Relaxed structures: amorphous SiO2/HfO2 with an oxide layer of 50% Na and 50% W

Each slab has the added oxide between SiO2 below and HfO2 above. Learned potentials melted, quenched and relaxed it. DFT then relaxed only its middle, for up to 12 steps.

A slab (Hf24Na4O110Si24W4), relaxed in r2SCAN:
166
Lattice="10.5 0 0 0 10.5 0 0 0 30" pbc="T T F"
O 3.506 0.895 5.396
O 6.03 0.002 5.524
O 0.724 1.404 5.547
O 8.492 1.073 5.625
O 3.828 8.836 5.836
Si 4.524 10.298 6.06
Si 2.151 1.126 6.279
Si 9.848 1.529 6.404
O 1.508 7.546 6.397
Si 7.138 0.727 6.47
O 4.62 3.964 6.509
O 7.426 4.479 6.453
O 1.972 4.996 6.606
O 9.909 5.659 6.687
O 9.697 3.078 6.811
Si 2.565 8.672 6.88
O 6.497 2.115 7.04
O 1.912 10.171 7.001
Si 6.124 3.7 7.112
Si 0.924 6.165 7.071
O 2.488 2.455 7.175
Si 3.104 3.962 7.176
Si 8.919 4.444 7.159
O 4.598 0.019 7.698
O 9.974 0.565 7.717
O 7.571 10.186 7.653
O 3.237 8.404 8.354
Si 8.942 10.105 8.535
O 3.309 4.565 8.641
O 0.801 6.593 8.64
O 6.092 4.233 8.655
O 8.658 4.427 8.777
O 9.435 8.549 8.77
Si 4.135 9.627 8.983
Na 7.068 7.359 9.197
Si 0.199 7.79 9.588
Si 7.329 4.212 9.719
O 5.398 9.015 9.815
O 8.594 0.363 9.895
O 3.399 0.149 9.973
O 0.977 9.102 10.142
Si 3.295 4.343 10.263
O 3.094 2.74 10.417
O 7.132 5.573 10.496
O 7.304 2.996 10.754
O 4.625 5.016 10.846
Si 2.867 1.268 11.022
O 1.954 4.943 11.043
O 0.094 6.903 10.954
O 1.324 0.848 11.34
Si 5.859 8.874 11.418
Si 8.377 0.267 11.509
O 6.374 7.374 11.515
O 2.806 7.276 11.587
Si 0.707 9.873 11.586
Si 5.905 5.7 11.729
Si 1.458 6.347 11.677
O 6.993 9.949 11.73
O 9.639 9.854 11.95
O 8.438 1.629 12.331
O 3.649 1.202 12.407
O 4.606 8.957 12.44
Si 7.267 2.92 12.471
O 6.564 4.49 12.635
Si 3.88 7.541 12.809
O 1.346 9.123 12.857
O 6.049 1.957 13.007
O 4.837 6.269 13.006
O 1.078 6.46 13.283
O 0.561 3.181 13.508
Si 4.559 1.805 13.589
O 8.181 3.359 13.957
Si 1.427 7.957 13.983
Na 2.312 4.535 14.181
O 3.06 7.8 14.209
O 4.102 3.217 14.262
W 9.81 2.947 14.669
Na 6.036 4.6 14.797
O 4.263 0.842 14.903
O 0.654 8.315 15.305
O 10.006 1.301 15.448
O 6.638 9.075 15.548
Na 4.331 9.243 15.575
O 10.142 4.085 15.979
O 5.886 6.465 16.009
Hf 3.927 2.356 16.199
O 5.878 2.799 16.288
O 2.372 3.521 16.268
O 8.695 7.094 16.334
W 6.986 7.696 16.535
Hf 10.41 7.815 17.125
O 1.095 6.27 17.224
Hf 9.724 0.973 17.459
O 8.198 2.216 17.467
Hf 1.169 4.362 17.604
O 3.67 9.642 17.738
O 9.223 9.584 17.724
W 6.455 2.435 18.03
O 1.061 9.357 18.148
O 0.539 2.325 18.213
O 4.335 2.363 18.241
O 6.572 8.087 18.265
O 6.511 4.301 18.366
O 6.302 0.627 18.486
O 2.66 4.445 19.036
O 10.164 4.522 19.069
W 2.625 9.401 19.116
O 9.856 7.477 19.171
O 9.488 0.883 19.631
O 3.087 7.699 19.574
O 2.562 0.63 19.698
Hf 9.894 9.386 19.908
Hf 3.263 2.501 20.043
O 6.742 2.497 19.97
Hf 10.111 2.732 20.102
Hf 6.475 7.805 20.204
Hf 6.541 4.609 20.34
O 5.212 6.293 20.282
Hf 3.13 5.823 20.425
O 7.806 6.288 20.446
Hf 9.858 5.896 20.453
Hf 6.18 0.563 20.554
O 5.149 9.227 20.747
O 1.252 6.178 20.834
O 8.075 9.114 20.816
O 1.136 9.157 20.776
O 1.364 3.06 20.894
O 8.553 3.871 20.901
O 4.56 3.979 20.854
O 4.609 1.42 21.01
O 3.014 5.135 22.506
O 6.519 5.134 22.502
O 10.029 5.134 22.506
O 3.023 10.383 22.514
O 6.527 10.384 22.515
O 10.028 10.386 22.51
O 3.026 2.607 22.706
O 6.53 2.609 22.703
O 10.028 2.608 22.708
O 3.022 7.859 22.707
O 6.523 7.858 22.698
O 10.022 7.86 22.701
Hf 1.277 3.725 22.994
Hf 4.776 3.724 22.988
Hf 8.28 3.723 22.991
Hf 1.272 8.976 22.994
Hf 4.774 8.976 22.998
Hf 8.274 8.976 22.994
Hf 3.027 1.139 24.097
Hf 6.529 1.141 24.097
Hf 10.028 1.137 24.098
Hf 3.02 6.386 24.091
Hf 6.521 6.388 24.087
Hf 10.022 6.39 24.091
O 1.279 2.288 24.524
O 4.78 2.288 24.517
O 8.277 2.289 24.524
O 1.273 5.096 24.468
O 4.769 5.095 24.457
O 8.273 5.098 24.458
O 1.269 7.538 24.521
O 4.774 7.536 24.519
O 8.27 7.538 24.518
O 1.275 10.345 24.469
O 4.777 10.346 24.471
O 8.281 10.345 24.467

A slab (Hf24Na4O110Si24W4), relaxed in r2SCAN:
166
Lattice="10.5 0 0 0 10.5 0 0 0 29" pbc="T T F"
O 4.682 3.587 5.024
O 3.889 1.062 5.108
O 7.399 4.626 5.136
O 5.248 6.187 5.101
O 4.439 8.883 5.198
O 0.279 1.008 5.54
O 2.062 2.992 5.461
Si 5.783 4.693 5.519
Si 3.622 2.554 5.747
O 9.86 3.636 5.712
O 8.658 9.953 5.797
O 9.553 6.292 5.87
Si 5.192 7.603 5.896
Si 4.602 10.347 5.905
Si 0.587 2.57 6.032
Si 8.778 4.847 6.036
O 6.201 0.14 6.073
O 6.732 8.081 6.173
O 0.325 8.695 6.307
Si 10.162 10.208 6.338
Si 7.301 9.563 6.575
Si 10.303 7.266 6.961
O 5.727 4.439 7.112
O 4.367 7.405 7.266
O 3.867 2.398 7.367
O 4.069 10.345 7.45
O 0.714 2.523 7.648
O 8.222 4.952 7.583
O 1.017 6.368 7.577
O 10.142 0.188 7.892
O 9.318 7.638 8.206
O 7.586 9.566 8.178
Si 6.739 4.906 8.269
Si 4.22 1.172 8.392
Si 10.347 1.604 8.659
Si 4.479 6.776 8.74
O 8.859 2.266 8.794
O 3.233 5.766 8.94
O 5.967 6.165 8.908
O 5.672 1.436 9.032
Si 1.631 6.043 9.063
Si 8.475 8.62 9.148
O 6.844 3.862 9.476
O 3.193 0.913 9.629
O 0.834 4.757 9.643
O 4.435 7.996 9.798
Si 8.084 2.99 10.006
O 0.456 1.541 10.146
O 9.444 9.505 10.085
O 1.497 7.207 10.204
O 7.67 7.689 10.203
Si 6.039 1.119 10.587
O 6.13 9.995 10.65
O 9.041 4 10.81
O 7.412 1.854 10.975
Si 0.058 4.482 11.043
Si 5.012 8.864 11.008
Si 3.405 0.703 11.235
O 4.785 1.538 11.552
O 3.741 9.646 11.634
Si 9.678 9.5 11.668
Si 0.628 1.666 11.845
Si 1.177 7.138 11.823
Si 7.433 7.666 11.809
O 0.775 3.318 11.884
O 0.132 5.84 11.939
O 2.133 1.084 12.101
O 5.813 7.899 12.056
O 0.377 8.53 12.149
O 9.966 0.489 12.175
O 8.317 8.932 12.413
O 7.87 6.303 12.473
O 2.289 6.926 12.931
Na 4.447 6.612 13.497
O 0.443 1.885 13.778
O 5.917 4.624 13.954
O 8.936 3.712 14.108
Na 0.995 5.18 14.149
Hf 8.068 5.477 14.26
Na 8.831 9.753 14.56
Na 2.086 8.772 14.747
O 6.638 7.079 14.805
W 9.92 2.362 15.12
O 9.586 6.404 15.099
O 4.341 8.311 15.297
O 8.328 1.491 15.45
O 6.777 9.744 15.532
W 5.576 4.168 15.63
O 5.913 2.438 15.654
O 3.888 4.892 15.839
O 0.082 3.821 16.045
W 5.912 8.153 16.042
O 10.413 8.998 16.088
O 7.164 4.926 16.188
O 0.275 1.248 16.328
Hf 6.844 0.845 16.778
Hf 9.685 7.324 16.88
O 4.575 1.09 17.03
O 7.761 7.675 17.146
O 2.57 9.539 17.151
O 5.342 6.894 17.441
O 1.344 6.072 17.614
O 5.566 9.537 17.67
Hf 0.31 10.205 17.688
O 8.748 0.287 17.766
O 5.339 4.319 17.798
O 2.174 3.692 17.921
Hf 3.444 5.363 17.921
Hf 0.144 4.342 18.001
O 9.068 5.556 17.953
W 3.615 0.095 18.145
Hf 7.074 5.818 18.261
O 1.915 0.876 18.523
O 6.938 1.927 18.595
O 0.182 8.217 18.57
O 10.361 2.614 19.073
O 3.239 6.881 19.204
Hf 5.525 3.13 19.433
O 3.959 1.717 19.477
Hf 5.886 8.651 19.461
Hf 8.816 1.174 19.553
Hf 2.153 2.625 19.555
Hf 1.354 6.995 19.601
O 6.935 7.075 19.72
O 3.952 9.632 19.724
O 3.674 4.301 19.82
O 6.995 4.452 19.831
O 10.368 10.486 19.806
O 0.481 5.179 19.897
O 7.181 10.072 19.938
O 1.893 3.324 21.51
O 5.392 3.324 21.509
O 8.887 3.326 21.512
O 1.902 8.575 21.506
O 5.404 8.574 21.511
O 8.898 8.576 21.507
O 1.895 0.604 21.7
O 5.396 0.603 21.707
O 8.895 0.607 21.704
O 1.896 5.853 21.704
O 5.398 5.854 21.706
O 8.897 5.854 21.705
Hf 0.145 4.74 21.993
Hf 3.646 4.74 21.991
Hf 7.146 4.739 21.994
Hf 0.145 9.991 21.986
Hf 3.646 9.99 21.99
Hf 7.146 9.99 21.993
Hf 1.893 2.075 23.093
Hf 5.393 2.078 23.095
Hf 8.892 2.076 23.097
Hf 1.899 7.328 23.092
Hf 5.401 7.327 23.096
Hf 8.899 7.327 23.094
O 0.145 0.929 23.517
O 3.64 0.932 23.516
O 7.144 0.929 23.521
O 0.138 3.372 23.467
O 3.641 3.375 23.468
O 7.136 3.372 23.471
O 0.15 6.181 23.52
O 3.648 6.184 23.516
O 7.15 6.18 23.521
O 0.148 8.623 23.459
O 3.651 8.626 23.467
O 7.152 8.623 23.469

A slab (Hf24Na4O110Si24W4), relaxed in r2SCAN:
166
Lattice="10.5 0 0 0 10.5 0 0 0 30" pbc="T T F"
O 6.951 3.549 5.483
O 6.337 0.711 5.553
O 8.089 6.135 5.809
O 4.456 2.57 5.854
O 9.718 8.455 5.866
Si 6.037 2.273 5.995
O 7.079 8.586 6.035
O 1.895 8.942 6.017
O 0.237 0.528 6.16
Si 8.378 7.651 6.401
O 2.039 2.406 6.49
Si 7.242 4.876 6.456
O 3.613 6.975 6.545
Si 0.393 9.435 6.459
O 4.548 9.423 6.525
Si 6.135 9.835 6.474
O 5.799 5.492 6.849
Si 3.227 8.515 6.872
O 9.952 2.892 6.981
Si 0.662 1.818 7.066
Si 3.451 2.865 7.109
O 3.433 4.455 7.392
Si 4.321 5.8 7.415
O 6.229 2.314 7.592
O 8.01 4.345 7.8
O 8.595 7.397 7.988
O 6.647 10.227 7.972
O 0.296 9.447 8.072
Si 8.977 3.139 8.264
O 2.76 8.645 8.446
O 3.767 2.085 8.527
Si 6.831 1.205 8.593
O 0.946 1.65 8.677
O 8.358 1.677 8.695
O 4.397 6.359 8.912
Si 1.286 8.733 9.134
O 0.512 7.299 9.31
O 9.848 3.614 9.51
Si 9.352 7.347 9.453
Si 0.654 2.746 9.87
O 6.026 1.413 9.956
Si 4.415 1.675 9.989
O 1.927 3.713 9.986
O 8.883 6.052 10.28
O 1.355 9.655 10.44
Si 4.485 6.505 10.496
O 9.038 8.615 10.492
O 3.902 0.263 10.649
O 4.388 8.094 10.699
O 4.219 2.984 10.92
O 5.846 5.963 11.126
Si 2.989 4.011 11.178
O 3.302 5.593 11.181
O 0.308 2.084 11.32
Si 4.166 9.421 11.573
Si 9.168 5.667 11.855
Si 1.507 9.87 12.04
Si 9.254 8.629 12.128
O 10.285 4.622 12.175
Na 8.681 2.92 12.433
O 2.831 9.03 12.443
O 7.778 5.103 12.509
O 5.437 9.641 12.533
O 1.957 0.812 12.623
Si 1.263 2.264 12.642
O 2.29 3.515 12.56
O 9.521 7.107 12.602
O 0.061 9.465 12.633
Si 6.261 5.696 12.696
O 7.991 9.283 12.906
O 6.398 7.228 13.345
Si 6.517 8.826 13.427
O 5.348 4.827 13.598
Na 0.9 5.561 13.811
O 0.492 2.398 14.064
O 7.851 2.14 14.34
O 2.986 2.114 15.023
O 6.213 9.252 14.984
O 3.554 8.83 15.427
O 9.666 5.462 15.539
W 1.42 2.22 15.743
Na 5.756 5.371 15.678
W 8.14 2.228 16.032
O 9.868 2.515 16.282
Na 4.742 2.192 16.381
W 4.969 8.976 16.373
O 7.68 0.584 16.644
O 7.003 3.551 16.641
O 1.442 0.698 16.712
O 1.689 3.699 16.724
O 0.902 7.193 16.887
O 5.731 7.36 16.855
W 9.836 6.327 17.018
O 8.588 7.638 17.117
O 5.128 0.115 17.152
O 3.642 8.638 18.175
O 8.389 5.436 18.302
O 3.039 2.158 18.523
O 0.318 5.377 18.463
Hf 7.007 7.134 18.531
Hf 6.921 0.512 18.573
O 5.73 2.217 18.584
O 8.255 2.176 18.562
O 5.797 5.448 18.585
O 2.953 5.6 18.579
O 0.833 9.152 18.701
Hf 1.763 0.504 18.777
O 0.529 2.138 18.76
Hf 2.068 7.428 18.752
O 6.385 9.05 18.763
Hf 1.86 3.847 18.872
Hf 7.062 3.821 18.883
O 8.624 0.067 19.778
O 8.655 7.424 19.905
Hf 4.656 9.03 20.012
O 3.339 0.174 20.057
Hf 9.609 2.021 20.089
Hf 4.396 2.058 20.093
Hf 9.669 5.547 20.138
Hf 4.417 5.586 20.104
Hf 9.899 9.031 20.118
O 3.313 3.832 20.356
O 8.53 3.864 20.369
O 3.365 7.412 20.363
O 5.839 0.398 20.484
O 0.663 7.236 20.475
O 5.896 7.232 20.459
O 0.565 0.372 20.568
O 5.836 3.817 20.569
O 0.597 3.936 20.552
O 4.71 2.079 22.197
O 9.962 2.079 22.19
O 4.711 5.579 22.198
O 9.962 5.58 22.192
O 4.712 9.078 22.197
O 9.963 9.078 22.192
O 1.989 2.074 22.392
O 7.237 2.074 22.392
O 1.989 5.574 22.39
O 7.238 5.575 22.392
O 1.99 9.074 22.389
O 7.24 9.073 22.393
Hf 0.877 0.324 22.676
Hf 6.126 0.323 22.681
Hf 0.877 3.824 22.675
Hf 6.125 3.824 22.681
Hf 0.876 7.324 22.675
Hf 6.126 7.324 22.681
Hf 3.462 2.072 23.782
Hf 8.714 2.073 23.776
Hf 3.461 5.573 23.781
Hf 8.713 5.574 23.777
Hf 3.462 9.072 23.78
Hf 8.714 9.072 23.779
O 10.009 0.327 24.149
O 10.009 3.825 24.147
O 10.01 7.326 24.149
O 2.317 0.323 24.203
O 4.758 0.326 24.153
O 7.569 0.323 24.204
O 2.317 3.825 24.203
O 4.758 3.826 24.155
O 7.569 3.824 24.203
O 2.316 7.324 24.202
O 4.757 7.327 24.155
O 7.568 7.323 24.205

A slab (Hf24Na4O110Si24W4), relaxed in r2SCAN:
166
Lattice="10.5 0 0 0 10.5 0 0 0 30" pbc="T T F"
O 7.549 8.555 5.449
O 9.002 6.321 5.63
O 10.416 8.448 5.585
O 5.518 10.246 5.793
O 6.22 2.295 5.98
Si 8.935 7.883 5.99
O 3.552 1.296 6.09
O 8.865 1.651 6.173
O 2.024 6.709 6.242
O 2.268 9.375 6.202
O 0.997 1.225 6.319
O 8.237 4.099 6.44
O 0.493 4.634 6.388
Si 5.123 1.172 6.47
Si 1.264 8.144 6.489
Si 6.49 9.203 6.528
Si 2.34 0.419 6.724
Si 7.66 2.62 6.692
Si 9.44 5.14 6.658
Si 10.136 1.412 7.143
Si 1.809 5.321 7.109
O 3.163 4.462 7.411
O 5.609 8.139 7.383
O 8.773 8.165 7.598
O 7.305 10.165 7.576
O 9.89 0.076 8.022
O 0.75 8.021 8.038
O 5.156 1.197 8.108
O 9.471 5.821 8.136
O 10.246 2.674 8.172
O 2.434 0.303 8.334
O 7.465 2.416 8.296
Si 8.641 9.618 8.3
O 1.423 5.681 8.662
O 5.323 3.706 8.808
Si 4.047 4.688 8.803
O 4.529 6.225 8.814
Si 0.167 6.698 8.834
Si 5.025 7.752 8.859
Si 6.013 2.256 9.005
O 3.753 8.69 9.275
Si 2.901 10.021 9.641
Si 10.255 2.538 9.822
O 6.23 7.88 9.947
O 8.432 9.386 9.861
O 3.191 4.478 10.162
O 10.444 4.028 10.416
O 10.461 7.041 10.361
O 1.552 9.584 10.448
O 0.924 1.571 10.5
O 8.861 1.991 10.49
O 3.77 0.432 10.617
O 5.908 1.876 10.56
Si 7.415 8.572 10.837
Na 2.315 7.31 11.176
Si 0.891 0.202 11.472
Si 4.63 1.455 11.504
Si 3.127 4.151 11.745
O 8.315 7.558 11.708
O 6.714 9.632 11.793
Si 9.89 7.169 11.925
O 3.724 2.691 11.95
Si 0.046 4.22 12.039
O 9.879 0.245 12.061
Si 9.015 1.63 12.088
O 1.638 4.241 12.352
O 3.99 5.28 12.534
O 9.908 5.624 12.477
O 0.456 8.144 12.589
O 9.804 2.93 12.726
O 1.797 0.044 12.807
O 5.146 0.829 12.873
O 7.691 1.328 12.928
Si 6.586 0.122 13.065
O 3.165 7.862 13.24
W 2.013 8.983 13.937
W 4.616 5.639 14.305
O 6.611 9.854 14.433
O 5.871 6.937 14.482
O 8.951 7.539 14.642
O 5.423 4.174 14.737
O 2.974 9.833 15.093
O 0.968 8.122 15.178
O 3.376 5.796 15.487
Hf 7.097 8.247 15.482
O 8.777 9.729 15.958
O 10.44 5.724 16.224
W 9.923 7.457 16.18
Na 6.615 3.021 16.302
O 8.309 7.321 17.036
O 5.998 8.557 17.027
Na 3.964 9.626 17.112
O 7.78 1.295 17.425
O 7.679 4.611 17.424
O 10.489 8.708 17.564
W 9.009 10.453 17.574
O 0.036 0.804 17.854
Hf 9.591 4.781 17.906
Na 2.524 4.936 17.941
O 3.004 2.817 18.665
O 0.13 3.27 18.651
O 2.727 6.999 18.742
O 10.461 6.375 18.773
O 5.336 6.526 18.843
O 5.755 3.111 18.91
O 2.356 10.113 18.907
Hf 6.43 8.302 19.023
O 8.106 9.678 18.959
O 5.324 10.184 18.997
Hf 1.62 1.537 19.174
Hf 6.666 5.039 19.204
Hf 1.383 8.282 19.215
Hf 6.617 1.337 19.324
O 8.584 4.652 19.784
O 7.694 6.939 19.812
O 8.187 1.881 20.23
Hf 4.123 3.155 20.424
Hf 3.932 6.646 20.444
O 3.116 4.854 20.477
Hf 9.709 3.068 20.59
Hf 9.53 6.487 20.578
Hf 3.951 10.102 20.576
O 3.011 1.393 20.727
O 0.468 1.558 20.824
O 0.184 8.125 20.816
O 2.849 8.4 20.803
O 5.434 8.367 20.834
O 5.653 4.795 20.943
O 5.507 1.352 20.98
O 0.176 4.866 21.082
O 4.317 3.104 22.635
O 9.57 3.108 22.625
O 4.319 6.601 22.634
O 9.57 6.6 22.624
O 4.323 10.101 22.633
O 9.573 10.1 22.624
O 1.597 3.096 22.826
O 6.844 3.1 22.83
O 1.597 6.596 22.829
O 6.846 6.599 22.83
O 1.6 10.097 22.823
O 6.847 10.099 22.825
Hf 0.487 1.345 23.109
Hf 5.735 1.348 23.118
Hf 0.484 4.846 23.112
Hf 5.732 4.85 23.12
Hf 0.487 8.345 23.109
Hf 5.735 8.349 23.118
Hf 3.068 3.095 24.219
Hf 8.322 3.099 24.212
Hf 3.069 6.595 24.219
Hf 8.323 6.597 24.213
Hf 3.07 10.095 24.216
Hf 8.324 10.097 24.21
O 1.923 1.344 24.64
O 4.365 1.349 24.59
O 7.178 1.348 24.64
O 9.617 1.351 24.578
O 1.922 4.844 24.642
O 4.363 4.85 24.593
O 7.176 4.849 24.643
O 9.616 4.851 24.586
O 1.923 8.347 24.64
O 4.365 8.348 24.59
O 9.617 8.348 24.581
O 7.177 8.35 24.641

A slab (Hf24Na4O110Si24W4), relaxed in r2SCAN:
166
Lattice="10.5 0 0 0 10.5 0 0 0 29" pbc="T T F"
O 6.747 2.186 5.137
O 5.884 4.93 5.051
O 7.482 9.965 5.204
O 4.007 6.961 5.336
O 6.456 7.503 5.349
O 4.28 2.982 5.5
O 2.08 8.963 5.544
O 2.395 1.121 5.619
Si 5.82 3.424 5.707
O 1.711 3.65 5.703
O 1.597 6.34 5.673
Si 5.43 6.338 5.779
Si 7.099 0.85 6.004
Si 2.645 7.499 6.025
Si 7.484 8.54 6.015
Si 2.865 2.581 6.14
O 9.919 5.189 6.123
O 8.898 7.745 6.062
Si 1.023 4.974 6.314
Si 1.762 10.338 6.374
O 0.201 0.15 6.704
O 5.765 0.5 6.904
O 8.332 1.097 7.024
Si 9.241 6.435 6.952
O 6.34 3.605 7.248
O 5.428 6.012 7.394
O 7.943 5.783 7.644
O 2.886 7.628 7.63
O 7.07 8.876 7.563
O 3.097 2.569 7.74
Si 9.657 0.679 7.834
O 2.472 10.2 7.818
O 1.308 4.886 7.917
Si 6.574 5.019 8.031
O 10.321 6.966 8.073
Si 6.027 9.979 8.154
O 10.076 2.051 8.628
Si 3.154 8.936 8.552
O 4.735 9.194 8.682
Si 0.438 5.703 9.02
O 9.496 10.261 9.172
O 6.599 0.251 9.416
Si 3.097 2.688 9.35
O 6.786 4.837 9.602
O 10.047 4.48 9.724
O 3.919 4.039 9.797
Si 0.033 2.907 9.881
O 1.631 2.947 9.991
O 2.433 8.834 9.974
O 3.734 1.456 10.178
O 1.242 6.415 10.204
O 6.825 2.468 10.629
Si 9.594 0.285 10.743
Si 6.727 0.87 10.9
O 9.987 1.874 11.037
Si 6.899 4.028 11.006
O 8.117 0.147 11.417
Si 4.051 4.353 11.383
Si 1.814 9.344 11.373
O 0.25 9.82 11.377
Si 1.762 6.412 11.725
O 5.437 0.579 11.843
O 5.58 4.686 11.758
O 3.185 5.646 11.81
Si 3.89 1.198 11.879
O 2.705 0.023 11.967
O 8.047 4.355 12.069
O 3.757 2.955 12.205
O 1.888 7.955 12.284
O 0.713 5.652 12.663
Na 6.742 6.406 12.785
O 7.372 2.001 13.277
O 3.788 1.23 13.688
O 9.888 3.724 13.831
O 1.843 3.576 13.885
W 8.078 3.414 13.977
Si 0.684 4.685 13.969
O 6.388 8.211 14.151
O 6.91 4.751 14.395
W 3.53 2.873 14.514
O 4.016 4.701 14.566
Na 6.267 0.641 14.771
Na 2.088 7.723 15.085
O 0.62 5.678 15.242
O 5.157 2.68 15.409
O 8.439 6.746 15.582
O 8.21 2.77 15.669
W 7.05 7.904 15.738
Na 0.833 0.915 15.919
Hf 5.556 4.683 15.925
O 7.867 9.562 15.884
O 2.62 2.461 16.022
O 5.665 6.662 16.179
O 2.553 9.589 16.396
Hf 9.977 6.233 16.863
O 1.281 7.191 17.414
O 6.799 4.188 17.515
O 9.615 4.334 17.466
O 9.566 0.986 17.578
O 4.218 4.565 17.551
O 9.48 8.173 17.603
O 6.641 8.43 17.622
O 4.231 0.886 17.677
O 7.005 1.045 17.744
Hf 8.284 2.741 17.82
O 1.755 4.457 17.903
O 1.818 0.98 18.021
O 3.829 8.076 17.968
Hf 8.276 9.825 17.989
W 3.128 9.906 18.037
Hf 2.993 2.77 18.082
Hf 2.944 6.166 18.174
O 9.855 6.191 19.102
Hf 0.3 7.964 19.215
Hf 0.262 1.03 19.294
Hf 5.71 1.039 19.26
Hf 0.297 4.413 19.299
Hf 5.779 4.559 19.259
Hf 5.597 7.923 19.293
O 9.664 2.726 19.448
O 4.527 2.78 19.386
O 4.465 6.184 19.504
O 1.879 9.483 19.458
O 4.536 9.797 19.486
O 9.78 9.769 19.529
O 7.062 2.797 19.69
O 6.922 6.263 19.715
O 7.071 9.778 19.724
O 1.738 2.749 19.752
O 1.791 6.299 19.789
O 0.635 1.006 21.377
O 5.886 1.003 21.379
O 0.631 4.493 21.387
O 5.882 4.493 21.381
O 0.633 7.992 21.376
O 5.884 7.993 21.374
O 3.159 0.996 21.567
O 8.41 1 21.575
O 3.156 4.492 21.581
O 8.407 4.497 21.584
O 3.155 7.99 21.565
O 8.407 7.998 21.572
Hf 2.04 2.743 21.867
Hf 7.291 2.747 21.869
Hf 2.039 6.24 21.866
Hf 7.292 6.246 21.863
Hf 2.044 9.744 21.854
Hf 7.294 9.748 21.862
Hf 4.625 0.993 22.958
Hf 9.879 0.997 22.961
Hf 4.627 4.491 22.963
Hf 9.875 4.495 22.97
Hf 4.624 7.991 22.953
Hf 9.876 7.996 22.959
O 0.667 2.743 23.34
O 5.915 2.745 23.338
O 0.666 6.248 23.337
O 5.915 6.245 23.33
O 0.667 9.748 23.321
O 5.915 9.744 23.326
O 3.476 2.739 23.393
O 8.728 2.746 23.397
O 3.477 6.246 23.389
O 8.726 6.251 23.392
O 3.477 9.741 23.379
O 8.728 9.747 23.39
